Relaxed point defects in AlBr (F-43m)

Each is one defect in a periodic cell, named by the atoms that it adds and removes. Nearby atoms may have rearranged, and its site needn't be the most stable one. Unless it was free, the lattice is the bulk crystal's, which may come from another functional.

One Al vacancy (Al31Br32, net moment 1 μB), relaxed in r2SCAN:
63
Lattice="0 14.1311 0 -14.1311 0 0 -14.1311 14.1311 14.1311" pbc="T T T"
Al -7.066 0 0
Al -7.066 7.066 0
Al 0 7.066 0
Al -11.009 3.123 0.386
Al -3.123 11.009 0.386
Br -12.841 1.29 1.29
Br -4.151 1.35 1.35
Br -1.35 4.151 1.35
Br -12.781 9.98 1.35
Br -9.98 12.781 1.35
Br -1.29 12.841 1.29
Br -8.426 5.705 2.815
Br -5.705 8.426 2.815
Al -13.745 3.123 3.123
Al -14.517 11.009 3.123
Al -3.123 13.745 3.123
Al -11.009 14.517 3.123
Al -6.963 3.564 3.564
Al -3.564 6.963 3.564
Al -10.567 7.168 3.564
Al -7.168 10.567 3.564
Br -12.781 12.781 4.151
Br -15.481 15.481 4.151
Br -5.251 5.251 5.251
Br -8.881 8.881 5.251
Br -11.316 5.705 5.705
Br -16.947 8.426 5.705
Br -5.705 11.316 5.705
Br -8.426 16.947 5.705
Al -10.567 10.567 6.963
Al -17.696 17.696 6.963
Al -14.131 7.066 7.066
Al -7.066 7.066 7.066
Al -14.131 14.131 7.066
Al -7.066 14.131 7.066
Al -17.696 10.567 7.168
Al -10.567 17.696 7.168
Br -11.316 8.426 8.426
Br -8.426 11.316 8.426
Br -19.836 16.947 8.426
Br -16.947 19.836 8.426
Br -19.382 8.881 8.881
Br -8.881 19.382 8.881
Br -15.481 12.781 9.98
Br -12.781 15.481 9.98
Al -21.094 10.567 10.567
Al -21.299 17.696 10.567
Al -10.567 21.094 10.567
Al -17.696 21.299 10.567
Al -13.745 11.009 11.009
Al -11.009 13.745 11.009
Al -17.254 14.517 11.009
Al -14.517 17.254 11.009
Br -19.836 19.836 11.316
Br -22.557 22.557 11.316
Br -18.282 12.781 12.781
Br -12.841 12.841 12.841
Br -15.421 15.421 12.841
Br -24.111 15.481 12.781
Br -12.781 18.282 12.781
Br -15.481 24.111 12.781
Al -17.254 17.254 13.745
Al -25.14 25.14 13.745
